Relaxed structures: P2/c YTaO4(001) on Pnma NaMgF3(001)

3 cells of YTaO4(001) on 2 of NaMgF3(001), with [010] along [100]; the film is strained by +0.2% and −1.4% in the plane and +0.6% along its normal. The learned potential PET-MAD placed the film on the substrate, for up to three pairs of terminations. DFT then relaxed up to 6 Å on each side of the interface, with the rest of the substrate held and the rest of the film rigid, and the same atoms of each slab alone.

The interface (84 F, 28 Mg, 28 Na, 84 O, 21 Ta and 21 Y atoms), relaxed in r2SCAN+rVV10:
266
Lattice="5.4421 0 0 0 15.1051 0 0 0 50.4" pbc="T T F"
F 1.721 0.077 6.829
F 1.722 3.705 6.831
F 1.721 7.629 6.829
F 1.722 11.258 6.831
F 5.167 5.665 7.155
F 5.167 13.218 7.155
Na 2.756 5.667 7.333
Na 2.756 13.22 7.333
Na 2.773 1.891 7.6
Na 2.773 9.444 7.6
F 5.143 1.89 7.749
F 5.143 9.443 7.749
Mg 0.093 3.841 7.781
Mg 0.093 7.49 7.78
Mg 0.093 11.394 7.781
Mg 0.093 15.043 7.78
F 3.807 4.049 8.738
F 3.809 7.284 8.74
F 3.807 11.602 8.738
F 3.809 14.837 8.74
F 0.989 7.242 9.45
F 0.989 14.795 9.45
F 0.989 4.088 9.45
F 0.989 11.641 9.45
F 2.502 1.889 9.854
F 2.502 9.441 9.854
Mg 2.701 0.003 10.369
Na 0.245 1.887 10.446
Mg 2.701 3.776 10.369
Na 5.118 5.665 10.372
Mg 2.701 7.555 10.369
Na 0.245 9.44 10.446
Mg 2.701 11.328 10.369
Na 5.118 13.218 10.372
F 2.881 5.666 10.857
F 2.881 13.218 10.857
F 4.317 0.378 11.447
F 4.317 3.399 11.446
F 4.317 7.931 11.447
F 4.317 10.951 11.446
F 1.62 0.381 11.992
F 1.62 3.396 11.992
F 1.62 7.933 11.992
F 1.62 10.948 11.992
F 0.173 5.664 12.532
F 0.173 13.217 12.532
Mg 0 0 13.041
Na 3.017 1.888 12.967
Mg 0 3.776 13.041
Mg 0 7.553 13.041
Na 3.017 9.441 12.967
Mg 0 11.329 13.041
Na 2.425 5.664 13.115
Na 2.425 13.217 13.115
F 5.269 1.888 13.55
F 5.269 9.441 13.55
F 3.822 4.157 14.089
F 3.822 7.172 14.089
F 3.822 11.71 14.089
F 3.822 14.724 14.089
F 1.101 4.157 14.627
F 1.101 7.172 14.627
F 1.101 11.71 14.627
F 1.101 14.724 14.627
F 2.548 1.888 15.166
F 2.548 9.441 15.166
Na 5.146 5.664 15.601
Na 5.146 13.217 15.601
Mg 2.721 0 15.675
Na 0.296 1.888 15.749
Mg 2.721 3.776 15.675
Mg 2.721 7.553 15.675
Na 0.296 9.441 15.749
Mg 2.721 11.329 15.675
F 2.894 5.664 16.184
F 2.894 13.217 16.184
F 4.341 0.381 16.724
F 4.341 3.396 16.724
F 4.341 7.933 16.724
F 4.341 10.948 16.724
F 1.62 0.381 17.261
F 1.62 3.396 17.261
F 1.62 7.933 17.261
F 1.62 10.948 17.261
F 0.173 5.664 17.801
F 0.173 13.217 17.801
Na 3.017 1.888 18.236
Na 3.017 9.441 18.236
Mg 0 0 18.31
Mg 0 3.776 18.31
Mg 0 7.553 18.31
Mg 0 11.329 18.31
Na 2.425 5.664 18.384
Na 2.425 13.217 18.384
F 5.269 1.888 18.819
F 5.269 9.441 18.819
F 3.782 4.155 19.275
F 3.789 14.741 19.305
F 3.847 7.218 19.422
F 3.824 11.681 19.397
F 1.114 4.144 19.878
F 1.1 7.201 19.89
F 1.097 11.67 19.927
F 1.105 14.722 19.907
F 2.583 1.881 20.53
F 2.585 9.441 20.503
Na 5.118 5.639 20.74
Mg 2.73 3.802 20.919
Mg 2.757 15.069 20.933
Mg 2.692 7.574 20.998
Mg 2.72 11.309 21.011
Na 5.231 13.174 21.042
Na 0.23 1.849 21.053
Na 0.21 9.417 21.072
F 2.886 5.705 21.383
F 2.84 13.18 21.46
F 4.451 3.653 21.767
F 4.468 0.083 21.891
F 4.367 11.016 22.116
F 4.152 7.941 22.366
F 1.492 7.913 22.509
F 1.734 0.271 22.601
F 1.802 3.527 22.642
F 1.567 10.974 22.619
F 0.301 5.688 22.829
F 5.156 2.002 23.404
Mg 0.012 3.869 23.438
Na 2.417 5.652 23.541
F 0.166 13.242 23.539
Mg 0.07 0.15 23.608
Na 2.949 1.871 23.637
Mg 0.014 7.371 23.722
Na 2.648 9.324 23.718
Na 2.62 13.408 23.669
Mg 5.432 11.261 23.772
F 0.288 9.161 24.43
F 3.865 0.015 24.605
F 4.119 4.865 24.57
F 3.816 10.771 24.784
F 0.728 3.452 25.284
O 1.004 6.582 25.285
O 0.867 0.599 25.484
O 3.407 7.983 25.544
O 0.788 11.372 25.592
O 3.18 2.627 25.817
O 3.037 13.096 25.827
Y 4.758 9.598 26.516
Ta 1.764 1.796 26.626
Ta 2.138 7.128 26.616
Y 4.613 4.269 26.667
Y 4.567 14.521 26.656
Ta 1.956 12.049 26.833
O 2.915 5.566 27.3
O 2.881 0.571 27.516
O 3.003 10.604 27.451
O 0.987 8.296 27.65
O 0.904 3.097 27.857
O 0.831 13.281 27.85
O 0.258 0.744 28.125
O 0.321 5.798 28.064
O 0.376 10.834 28.176
O 3.691 8.119 28.258
O 3.618 13.17 28.411
O 3.727 3.225 28.473
Y 2.008 4.591 29.238
Ta 4.941 7.06 29.214
Ta 4.933 2.058 29.305
Y 2.039 9.608 29.271
Ta 4.932 12.118 29.29
Y 1.988 14.677 29.311
O 3.713 0.912 30.122
O 3.729 5.948 30.059
O 3.731 10.957 30.108
O 0.246 8.418 30.44
O 0.254 3.39 30.536
O 0.225 13.448 30.524
O 0.882 1.023 30.696
O 0.906 6.064 30.676
O 0.902 11.091 30.701
O 2.85 3.5 31.102
O 2.85 8.535 31.102
O 2.85 13.57 31.102
Ta 1.647 2.351 31.92
Y 4.576 4.852 31.924
Ta 1.647 7.386 31.92
Y 4.576 9.887 31.924
Ta 1.647 12.422 31.92
Y 4.576 14.922 31.924
O 2.862 1.179 32.726
O 2.862 6.214 32.726
O 2.862 11.249 32.726
O 0.916 3.664 33.195
O 0.916 8.699 33.195
O 0.916 13.734 33.195
O 0.249 1.315 33.288
O 0.249 6.35 33.288
O 0.249 11.385 33.288
O 3.748 3.802 33.758
O 3.748 8.837 33.758
O 3.748 13.872 33.758
Y 2.035 0.126 34.561
Ta 4.961 2.628 34.563
Y 2.035 5.161 34.561
Ta 4.961 7.663 34.563
Y 2.035 10.197 34.561
Ta 4.961 12.698 34.563
O 3.76 1.479 35.382
O 3.76 6.514 35.382
O 3.76 11.549 35.382
O 0.227 3.951 35.849
O 0.227 8.986 35.849
O 0.227 14.021 35.849
O 0.941 1.621 35.927
O 0.941 6.656 35.927
O 0.941 11.691 35.927
O 2.85 4.092 36.394
O 2.85 9.128 36.394
O 2.85 14.163 36.394
Y 4.576 0.41 37.217
Ta 1.647 2.944 37.212
Y 4.576 5.445 37.217
Ta 1.647 7.979 37.212
Y 4.576 10.48 37.217
Ta 1.647 13.014 37.212
O 2.862 1.772 38.018
O 2.862 6.807 38.018
O 2.862 11.842 38.018
O 0.876 4.264 38.42
O 0.876 9.299 38.42
O 0.876 14.334 38.42
O 0.262 1.896 38.645
O 0.262 6.931 38.645
O 0.262 11.966 38.645
O 3.684 4.353 39.035
O 3.684 9.388 39.035
O 3.684 14.423 39.035
Y 2.009 0.697 39.871
Ta 4.911 3.225 39.855
Y 2.009 5.732 39.871
Ta 4.911 8.26 39.855
Y 2.009 10.767 39.871
Ta 4.911 13.295 39.855
O 3.703 2.07 40.714
O 3.703 7.105 40.714
O 3.703 12.14 40.714
O 0.299 4.55 40.95
O 0.299 9.585 40.95
O 0.299 14.62 40.95
O 0.836 2.104 41.437
O 0.836 7.139 41.437
O 0.836 12.174 41.437
O 2.924 4.711 41.76
O 2.924 9.746 41.76
O 2.924 14.781 41.76
Y 4.6 0.866 42.491
Ta 1.796 3.405 42.533
Y 4.6 5.9 42.491
Ta 1.796 8.44 42.533
Y 4.6 10.936 42.491
Ta 1.796 13.475 42.533
O 2.993 2.323 43.418
O 2.993 7.358 43.418
O 2.993 12.393 43.418
O 0.575 4.308 43.573
O 0.575 9.343 43.573
O 0.575 14.378 43.573

The strained slab of P2/c YTaO4(001) alone (84 O, 21 Ta and 21 Y atoms), relaxed in r2SCAN+rVV10:
126
Lattice="5.4421 0 0 0 15.1051 0 0 0 32" pbc="T T F"
O 0.572 0.973 7.006
O 0.572 6.009 7.007
O 0.572 11.043 7.006
O 2.969 2.951 7.167
O 2.968 7.986 7.167
O 2.968 13.021 7.167
Ta 1.788 1.854 8.059
Y 4.597 4.392 8.068
Ta 1.789 6.89 8.059
Y 4.597 9.427 8.068
Ta 1.789 11.924 8.059
Y 4.597 14.462 8.068
O 2.936 0.547 8.806
O 2.936 5.582 8.806
O 2.936 10.617 8.806
O 0.833 3.168 9.153
O 0.833 8.204 9.153
O 0.833 13.238 9.153
O 0.32 0.724 9.608
O 0.32 5.759 9.608
O 0.32 10.794 9.608
O 3.7 3.184 9.852
O 3.7 8.219 9.853
O 3.7 13.255 9.852
Ta 4.924 2.041 10.716
Y 2.011 4.574 10.693
Ta 4.924 7.076 10.715
Y 2.011 9.609 10.693
Ta 4.924 12.111 10.715
Y 2.011 14.644 10.693
O 3.7 0.906 11.527
O 3.7 5.941 11.527
O 3.7 10.976 11.527
O 0.256 3.379 11.929
O 0.256 8.414 11.929
O 0.256 13.45 11.929
O 0.885 1.016 12.139
O 0.885 6.051 12.139
O 0.885 11.086 12.139
O 2.851 3.493 12.536
O 2.851 8.528 12.536
O 2.851 13.563 12.536
Ta 1.648 2.345 13.355
Y 4.577 4.846 13.359
Ta 1.648 7.38 13.355
Y 4.577 9.881 13.359
Ta 1.648 12.415 13.355
Y 4.577 14.916 13.359
O 2.863 1.173 14.161
O 2.863 6.208 14.161
O 2.863 11.243 14.161
O 0.917 3.658 14.63
O 0.917 8.693 14.63
O 0.917 13.728 14.63
O 0.249 1.308 14.723
O 0.249 6.343 14.723
O 0.249 11.379 14.723
O 3.748 3.795 15.193
O 3.748 8.83 15.193
O 3.748 13.865 15.193
Y 2.036 0.12 15.995
Ta 4.961 2.622 15.998
Y 2.036 5.155 15.995
Ta 4.961 7.657 15.998
Y 2.036 10.19 15.995
Ta 4.961 12.692 15.998
O 3.761 1.472 16.817
O 3.761 6.507 16.817
O 3.761 11.542 16.817
O 0.228 3.944 17.284
O 0.228 8.979 17.284
O 0.228 14.014 17.284
O 0.942 1.615 17.362
O 0.942 6.65 17.362
O 0.942 11.685 17.362
O 2.851 4.086 17.829
O 2.851 9.121 17.829
O 2.851 14.156 17.829
Ta 1.648 2.938 18.647
Ta 1.648 7.973 18.647
Ta 1.648 13.008 18.647
Y 4.577 0.404 18.652
Y 4.577 5.439 18.652
Y 4.577 10.474 18.652
O 2.863 1.766 19.453
O 2.863 6.801 19.453
O 2.863 11.836 19.453
O 0.877 4.258 19.855
O 0.877 9.293 19.855
O 0.877 14.328 19.855
O 0.263 1.889 20.08
O 0.263 6.924 20.08
O 0.263 11.959 20.08
O 3.685 4.346 20.47
O 3.685 9.382 20.47
O 3.685 14.416 20.47
Y 2.01 0.691 21.305
Ta 4.912 3.219 21.29
Y 2.01 5.726 21.305
Ta 4.912 8.254 21.29
Y 2.01 10.761 21.305
Ta 4.912 13.289 21.29
O 3.703 2.064 22.148
O 3.703 7.099 22.148
O 3.703 12.134 22.148
O 0.3 4.544 22.385
O 0.3 9.579 22.385
O 0.3 14.614 22.385
O 0.837 2.098 22.872
O 0.837 7.133 22.872
O 0.837 12.168 22.872
O 2.925 4.704 23.195
O 2.925 9.739 23.195
O 2.925 14.774 23.195
Y 4.601 0.859 23.926
Y 4.601 5.894 23.926
Y 4.601 10.929 23.926
Ta 1.797 3.399 23.968
Ta 1.797 8.434 23.968
Ta 1.797 13.469 23.968
O 2.994 2.316 24.853
O 2.994 7.351 24.853
O 2.994 12.386 24.853
O 0.576 4.301 25.008
O 0.576 9.336 25.008
O 0.576 14.371 25.008
